Relaxed structures: P42/mnm SnO2(110) on R-3 Y6WO12(01-12)

3 cells of SnO2(110) on 1 of Y6WO12(01-12), with [1-10] along [01-1-1]; the film is strained by +1.3% and −4.5% in the plane and −0.2% along its normal. The learned potential PET-MAD placed the film on the substrate, for up to three pairs of terminations. DFT then relaxed up to 6 Å on each side of the interface, with the rest of the substrate held and the rest of the film rigid, and the same atoms of each slab alone.

The interface (132 O, 36 Sn, 5 W and 30 Y atoms), relaxed in r2SCAN+rVV10:
203
Lattice="6.4185 0 0 0 9.7368 0 0 0 56" pbc="T T F"
O 6.116 1.258 7.464
Y 6.283 9.087 8.284
O 2.111 8.631 8.492
O 6.152 7.045 8.947
O 2.733 1.651 8.999
Y 0.535 2.374 8.974
Y 1.646 6.368 9.687
O 4.524 9.268 9.75
O 1.423 4.129 9.926
O 3.716 5.506 9.897
W 2.695 9.717 9.893
O 0.73 0.428 10.121
Y 3.487 3.418 10.347
O 5.558 2.807 10.668
Y 4.873 7.079 10.777
O 2.448 8.135 11.028
O 3.169 1.045 11.478
O 0.381 6.11 11.486
Y 5.491 0.79 11.776
Y 0.536 4.03 12.076
O 5.745 8.457 12.375
O 2.902 3.747 12.482
O 3.763 6.407 12.9
O 0.501 2.033 13.009
Y 1.268 7.479 12.976
Y 2.526 1.447 13.669
O 5.376 4.354 13.807
O 4.63 0.777 13.882
W 3.518 4.868 13.976
O 1.66 5.382 14.146
O 2.406 8.96 14.071
Y 4.51 8.29 14.283
O 0.095 7.718 14.92
Y 5.769 2.277 14.977
O 3.3 3.273 15.05
O 4.08 5.95 15.479
O 1.274 1.242 15.569
Y 0.039 5.698 15.836
Y 1.545 8.907 16.187
O 0.31 3.626 16.453
O 3.923 8.655 16.543
O 4.702 1.595 16.973
Y 2.234 2.592 17.045
O 1.489 6.888 17.102
Y 3.493 6.315 17.739
O 6.343 9.223 17.876
W 4.485 0 18.046
O 5.596 5.646 17.951
O 3.373 4.091 18.141
O 2.627 0.514 18.215
Y 5.477 3.422 18.353
O 1.062 2.849 18.989
Y 0.318 7.145 19.047
O 4.267 8.141 19.119
O 5.047 1.081 19.549
O 2.241 6.111 19.639
Y 1.006 0.83 19.905
Y 2.512 4.038 20.256
O 1.277 8.495 20.522
O 4.889 3.787 20.612
O 5.669 6.464 21.042
Y 3.2 7.46 21.115
O 2.456 2.019 21.172
Y 4.46 1.447 21.808
O 0.891 4.354 21.946
O 0.145 0.777 22.021
W 5.452 4.868 22.115
O 4.34 8.96 22.21
O 3.594 5.382 22.285
Y 0.025 8.29 22.422
Y 1.285 2.262 23.127
O 2.038 7.686 23.073
O 5.213 3.269 23.158
O 3.216 1.226 23.738
O 5.997 5.912 23.656
Y 1.93 5.674 23.991
Y 3.496 8.867 24.297
O 2.21 3.625 24.63
O 5.847 8.684 24.583
O 0.127 1.573 25.003
Y 4.205 2.65 25.179
O 3.405 6.846 25.367
O 1.891 9.198 25.971
Y 5.344 6.22 26.14
W 6.34 9.689 26.123
O 1.098 5.627 26.172
O 4.5 0.339 26.347
O 5.332 4.104 26.299
Y 0.956 3.353 26.526
O 2.99 2.647 27.042
O 6.328 8.122 27.141
Y 2.094 7.146 27.165
O 0.497 1.17 27.435
Y 2.723 0.736 27.582
O 4.059 6.576 28.198
O 1.113 3.114 29.103
O 1.271 6.379 29.191
O 1.589 9.461 29.252
O 3.219 1.483 30.102
Sn 4.36 6.349 30.133
O 5.604 4.7 30.216
O 5.588 1.408 30.263
Sn 1.162 1.473 30.32
Sn 1.191 4.699 30.34
O 5.616 8.041 30.262
O 3.182 4.651 30.413
Sn 4.437 3.098 30.514
Sn 1.182 7.933 30.509
Sn 4.368 9.555 30.64
O 3.188 7.941 30.698
O 1.159 3.046 31.72
O 1.107 6.277 31.765
O 1.123 9.635 31.759
O 4.457 6.302 32.404
O 4.421 3.031 32.496
O 4.421 9.617 32.578
Sn 4.402 4.723 33.748
O 2.436 1.452 33.773
O 6.371 1.461 33.838
Sn 1.195 3.068 33.774
O 2.432 4.691 33.775
O 6.368 4.675 33.83
Sn 1.174 6.31 33.79
O 2.419 7.942 33.758
Sn 4.392 7.896 33.772
O 6.364 7.949 33.795
Sn 1.181 9.576 33.796
Sn 4.405 1.462 33.9
O 4.391 3.073 35.097
O 4.391 6.319 35.097
O 4.391 9.564 35.097
O 1.186 3.072 35.837
O 1.186 6.318 35.837
O 1.186 9.563 35.837
Sn 1.186 1.45 37.144
O 3.16 1.444 37.145
O 5.63 1.457 37.139
Sn 4.396 3.073 37.144
Sn 1.186 4.695 37.144
O 3.16 4.69 37.145
O 5.63 4.703 37.139
Sn 4.396 6.319 37.144
Sn 1.186 7.941 37.144
O 3.16 7.936 37.145
O 5.63 7.948 37.139
Sn 4.396 9.564 37.144
O 1.182 3.073 38.45
O 1.182 6.319 38.45
O 1.182 9.564 38.45
O 4.396 3.072 39.19
O 4.396 6.318 39.19
O 4.396 9.563 39.19
Sn 4.396 1.45 40.497
O 6.37 1.444 40.498
O 2.421 1.457 40.492
Sn 1.186 3.073 40.497
O 2.421 4.703 40.492
Sn 4.396 4.695 40.497
O 6.37 4.69 40.498
Sn 1.186 6.319 40.497
O 2.421 7.948 40.492
Sn 4.396 7.941 40.497
O 6.37 7.936 40.498
Sn 1.186 9.564 40.497
O 4.391 3.073 41.803
O 4.391 6.319 41.803
O 4.391 9.564 41.803
O 1.186 3.072 42.543
O 1.186 6.318 42.543
O 1.186 9.563 42.543
Sn 1.166 1.449 43.793
O 5.617 1.449 43.759
Sn 1.166 4.695 43.793
O 5.617 4.695 43.759
Sn 1.166 7.94 43.793
O 5.617 7.941 43.759
O 3.136 1.449 43.926
Sn 4.397 3.072 43.904
O 3.136 4.694 43.926
Sn 4.397 6.317 43.904
O 3.136 7.94 43.926
Sn 4.397 9.563 43.904
O 1.061 3.073 45.096
O 1.061 6.318 45.096
O 1.061 9.564 45.096
O 4.56 3.069 45.949
O 4.56 6.315 45.949
O 4.56 9.561 45.949
O 2.352 1.452 47.056
Sn 1.133 3.074 47.079
O 2.352 4.697 47.056
Sn 1.133 6.32 47.079
O 2.352 7.943 47.056
Sn 1.133 9.565 47.079
Sn 4.359 1.448 47.401
Sn 4.359 4.694 47.401
Sn 4.359 7.939 47.401
O 6.411 1.451 47.614
O 6.411 4.697 47.614
O 6.411 7.942 47.614
O 4.149 3.071 48.536
O 4.149 6.317 48.536
O 4.149 9.562 48.536

The strained slab of P42/mnm SnO2(110) alone (72 O and 36 Sn atoms), relaxed in r2SCAN+rVV10:
108
Lattice="6.4185 0 0 0 9.7368 0 0 0 33.6" pbc="T T F"
O 0.965 3.027 7.083
O 0.965 6.348 7.082
O 0.243 9.556 7.336
O 3.194 1.336 7.998
O 3.101 4.688 7.977
O 3.194 8.04 7.998
Sn 1.051 4.688 8.197
Sn 1.114 1.468 8.307
Sn 1.114 7.908 8.306
O 5.467 4.687 8.529
Sn 4.655 9.556 8.456
Sn 4.184 3.07 8.584
Sn 4.184 6.305 8.584
O 5.549 1.631 8.78
O 5.549 7.744 8.78
O 1.417 3.089 9.679
O 1.418 6.286 9.678
O 1.296 9.556 9.678
O 4.323 9.556 10.468
O 4.191 3.098 10.557
O 4.19 6.277 10.557
O 6.352 1.455 11.705
Sn 1.203 3.07 11.731
O 6.343 4.687 11.658
Sn 1.202 6.304 11.731
O 6.352 7.92 11.705
Sn 1.18 9.556 11.741
O 2.41 1.428 11.841
Sn 4.379 1.434 11.799
O 2.41 7.947 11.841
Sn 4.379 7.942 11.799
O 2.401 4.687 11.922
Sn 4.373 4.688 11.862
O 4.4 3.065 13.081
O 4.4 6.311 13.081
O 4.4 9.556 13.081
O 1.194 3.064 13.821
O 1.194 6.309 13.821
O 1.194 9.555 13.821
Sn 1.194 1.442 15.128
O 3.168 1.436 15.13
O 5.638 1.449 15.123
Sn 4.404 3.065 15.128
Sn 1.194 4.687 15.128
O 3.168 4.682 15.13
O 5.638 4.694 15.123
Sn 4.404 6.311 15.128
Sn 1.194 7.933 15.128
O 3.168 7.928 15.13
O 5.638 7.94 15.123
Sn 4.404 9.556 15.128
O 1.19 3.065 16.434
O 1.19 6.311 16.434
O 1.19 9.556 16.434
O 4.404 3.064 17.174
O 4.404 6.309 17.174
O 4.404 9.555 17.174
O 2.429 1.449 18.476
Sn 4.404 1.442 18.481
O 6.378 1.436 18.482
Sn 1.194 3.065 18.481
O 2.429 4.694 18.476
Sn 4.404 4.687 18.481
O 6.378 4.682 18.482
Sn 1.194 6.311 18.481
O 2.429 7.94 18.476
Sn 4.404 7.933 18.481
O 6.378 7.928 18.482
Sn 1.194 9.556 18.481
O 4.4 3.065 19.787
O 4.4 6.311 19.787
O 4.4 9.556 19.787
O 1.194 3.064 20.527
O 1.194 6.309 20.527
O 1.194 9.555 20.527
O 5.625 1.441 21.744
O 5.625 4.687 21.744
O 5.625 7.932 21.744
Sn 1.175 1.441 21.777
Sn 1.175 4.686 21.777
Sn 1.175 7.932 21.777
O 3.144 1.44 21.91
Sn 4.405 3.063 21.889
O 3.144 4.686 21.91
Sn 4.405 6.309 21.889
O 3.144 7.932 21.91
Sn 4.405 9.555 21.889
O 1.069 3.064 23.08
O 1.069 6.31 23.08
O 1.069 9.556 23.08
O 4.568 3.061 23.933
O 4.568 6.307 23.933
O 4.568 9.552 23.933
O 2.36 1.443 25.04
O 2.36 4.689 25.04
O 2.36 7.934 25.04
Sn 1.141 3.066 25.063
Sn 1.141 6.311 25.063
Sn 1.141 9.557 25.063
Sn 4.367 1.44 25.386
Sn 4.367 4.686 25.386
Sn 4.367 7.931 25.386
O 0.001 1.443 25.599
O 0.001 4.688 25.599
O 0.001 7.934 25.599
O 4.158 3.063 26.521
O 4.158 6.309 26.521
O 4.158 9.554 26.521

The interface (132 O, 36 Sn, 5 W and 30 Y atoms), relaxed in r2SCAN+rVV10:
203
Lattice="6.4185 0 0 0 9.7368 0 0 0 53.76" pbc="T T F"
Y 4.757 5.492 6.625
O 5.141 3.493 6.875
O 2.298 8.449 7.269
O 6.058 6.76 7.493
O 2.605 1.571 7.561
Y 0.389 2.398 7.828
O 3.641 5.606 8.364
Y 1.548 6.46 8.434
W 2.592 9.689 8.549
O 1.448 4.049 8.638
O 4.447 9.332 8.701
Y 3.52 3.224 8.935
O 0.802 0.462 9.013
O 5.582 2.84 9.559
Y 4.769 7.244 9.584
O 2.404 8.078 9.802
O 3.182 1.252 10.155
O 0.284 6.129 10.181
Y 5.463 0.798 10.52
Y 0.582 4.056 10.864
O 5.742 8.454 11.128
O 2.951 3.86 11.154
O 3.769 6.449 11.621
Y 1.265 7.478 11.704
O 0.52 2.073 11.789
Y 2.526 1.447 12.393
O 5.376 4.354 12.53
O 4.63 0.777 12.605
W 3.518 4.868 12.7
O 2.406 8.96 12.794
O 1.66 5.382 12.869
Y 4.51 8.29 13.007
O 0.095 7.718 13.643
Y 5.769 2.277 13.7
O 3.3 3.273 13.773
O 4.08 5.95 14.203
O 1.274 1.242 14.293
Y 0.039 5.698 14.559
Y 1.545 8.907 14.91
O 0.31 3.626 15.176
O 3.923 8.655 15.266
O 4.702 1.595 15.696
Y 2.234 2.592 15.768
O 1.489 6.888 15.826
Y 3.493 6.315 16.462
O 6.343 9.223 16.599
O 5.596 5.646 16.674
W 4.485 0 16.769
O 2.627 0.514 16.939
O 3.373 4.091 16.864
Y 5.477 3.422 17.076
O 1.062 2.849 17.712
Y 0.318 7.145 17.77
O 4.267 8.141 17.843
O 5.047 1.081 18.272
O 2.241 6.111 18.362
Y 1.006 0.83 18.628
Y 2.512 4.038 18.979
O 1.277 8.495 19.245
O 4.889 3.787 19.335
O 5.669 6.464 19.765
Y 3.2 7.46 19.838
O 2.456 2.019 19.895
Y 4.46 1.447 20.532
O 0.145 0.777 20.744
O 0.891 4.354 20.669
W 5.452 4.868 20.839
O 4.34 8.96 20.933
O 3.594 5.382 21.008
Y 0.025 8.29 21.145
O 2.037 7.626 21.803
Y 1.264 2.291 21.887
O 5.212 3.273 21.894
O 6.068 5.929 22.333
O 3.187 1.303 22.374
Y 2.028 5.671 22.822
Y 3.431 8.961 23.038
O 5.707 8.583 23.299
O 2.251 3.581 23.621
O 0.103 1.771 23.816
Y 4.26 2.543 23.817
O 3.366 6.942 24.189
Y 5.499 6.582 24.37
O 1.64 9.317 24.453
O 4.441 0.53 24.8
W 6.283 0.118 24.919
O 5.194 4.26 24.907
O 1.054 5.739 24.895
Y 0.87 3.383 25.46
Y 1.888 7.488 25.846
O 6.171 8.204 25.84
O 0.286 1.161 26.328
Y 4.248 4.629 26.787
O 2.593 3.257 26.93
O 3.082 6.38 27.171
O 5.88 3.285 27.687
O 5.827 6.194 27.774
O 4.905 9.533 27.891
O 1.511 8.138 28.482
Sn 5.892 1.45 28.748
O 1.498 1.311 28.79
Sn 5.853 7.952 28.872
Sn 2.541 3.063 29.017
O 1.463 4.758 29.031
O 3.922 4.667 29.139
Sn 2.645 6.376 29.116
Sn 2.994 9.606 29.101
O 3.948 1.667 29.255
Sn 5.933 4.73 29.283
O 3.921 7.844 29.508
O 6.015 9.579 30.233
O 6.098 2.996 30.314
O 6.104 6.442 30.366
O 2.57 3.091 31.081
O 2.543 6.339 31.125
O 2.635 9.597 31.084
O 4.671 4.722 32.221
O 4.664 1.466 32.325
Sn 5.922 9.587 32.309
Sn 2.69 1.477 32.381
Sn 5.918 3.072 32.363
O 0.706 4.71 32.422
Sn 2.686 4.706 32.385
Sn 5.931 6.362 32.395
Sn 2.704 7.972 32.399
O 4.674 7.967 32.364
O 0.723 1.456 32.459
O 0.735 7.987 32.452
O 2.711 3.096 33.676
O 2.711 6.341 33.676
O 2.711 9.587 33.676
O 5.924 3.095 34.416
O 5.924 6.34 34.416
O 5.924 9.586 34.416
O 1.48 1.467 35.724
O 3.95 1.48 35.718
Sn 5.925 1.473 35.723
Sn 2.715 3.096 35.723
O 1.48 4.713 35.724
O 3.95 4.725 35.718
Sn 5.925 4.718 35.723
Sn 2.715 6.341 35.723
O 1.48 7.958 35.724
O 3.95 7.971 35.718
Sn 5.925 7.964 35.723
Sn 2.715 9.587 35.723
O 5.92 3.096 37.029
O 5.92 6.341 37.029
O 5.92 9.587 37.029
O 2.715 3.095 37.769
O 2.715 6.34 37.769
O 2.715 9.586 37.769
O 0.741 1.48 39.071
Sn 2.715 1.473 39.076
O 4.689 1.467 39.077
Sn 5.924 3.096 39.076
O 0.741 4.725 39.071
Sn 2.715 4.718 39.076
O 4.689 4.713 39.077
Sn 5.924 6.341 39.076
O 0.741 7.971 39.071
Sn 2.715 7.964 39.076
O 4.689 7.958 39.077
Sn 5.924 9.587 39.076
O 2.711 3.096 40.381
O 2.711 6.341 40.381
O 2.711 9.587 40.381
O 5.924 3.095 41.122
O 5.924 6.34 41.122
O 5.924 9.586 41.122
O 3.936 1.472 42.338
O 3.936 4.718 42.338
O 3.936 7.963 42.338
Sn 5.905 1.472 42.371
Sn 5.905 4.717 42.371
Sn 5.905 7.963 42.371
O 1.456 1.471 42.505
Sn 2.717 3.094 42.483
O 1.456 4.717 42.505
Sn 2.717 6.34 42.483
O 1.456 7.963 42.505
Sn 2.717 9.585 42.483
O 5.799 3.095 43.675
O 5.799 6.341 43.675
O 5.799 9.586 43.675
O 2.879 3.092 44.528
O 2.879 6.338 44.528
O 2.879 9.583 44.528
O 0.672 1.474 45.635
O 0.672 4.72 45.635
O 0.672 7.965 45.635
Sn 5.871 3.097 45.658
Sn 5.871 6.343 45.658
Sn 5.871 9.588 45.658
Sn 2.678 1.471 45.98
Sn 2.678 4.717 45.98
Sn 2.678 7.962 45.98
O 4.731 1.474 46.193
O 4.731 4.719 46.193
O 4.731 7.965 46.193
O 2.469 3.094 47.115
O 2.469 6.34 47.115
O 2.469 9.585 47.115
